Relaxed structures from a DFT study of the gas-phase ligand exchange SiBr4 + Al(CH3)3 → SiBr3CH3 + Al(CH3)2Br

They can include metastable forms and fragments. Learned potentials proposed many of the starting structures.

A free molecule (3 Br, 1 C, 3 H and 1 Si atoms, singlet), relaxed in ωB97X-D3(BJ):
8
pbc="F F F"
C -0.071 0.454 -0.966
H 0.707 0.045 -1.628
H -1.06 0.249 -1.403
H 0.066 1.542 -0.878
Si 0.051 -0.327 0.698
Br -0.219 -2.502 0.549
Br -1.493 0.473 2.039
Br 2.02 0.067 1.589

The products' complex (1 Al, 4 Br, 3 C, 9 H and 1 Si atoms, singlet), relaxed in ωB97X-D3(BJ):
18
pbc="F F F"
Br 3.105 -2.105 -2.369
Si 1.586 -1.865 -0.806
Br -1.021 -1.014 2.051
Br 1.807 0.271 -0.143
Br 2.093 -3.138 0.887
Al -0.55 0.971 0.991
C 0.235 2.357 2.106
H 0.989 1.948 2.799
H 0.715 3.151 1.507
H -0.543 2.841 2.722
C -1.582 1.3 -0.626
H -2.583 1.686 -0.36
H -1.741 0.391 -1.227
H -1.102 2.056 -1.269
C -0.1 -2.161 -1.465
H -0.156 -3.197 -1.833
H -0.846 -2.018 -0.669
H -0.304 -1.471 -2.297
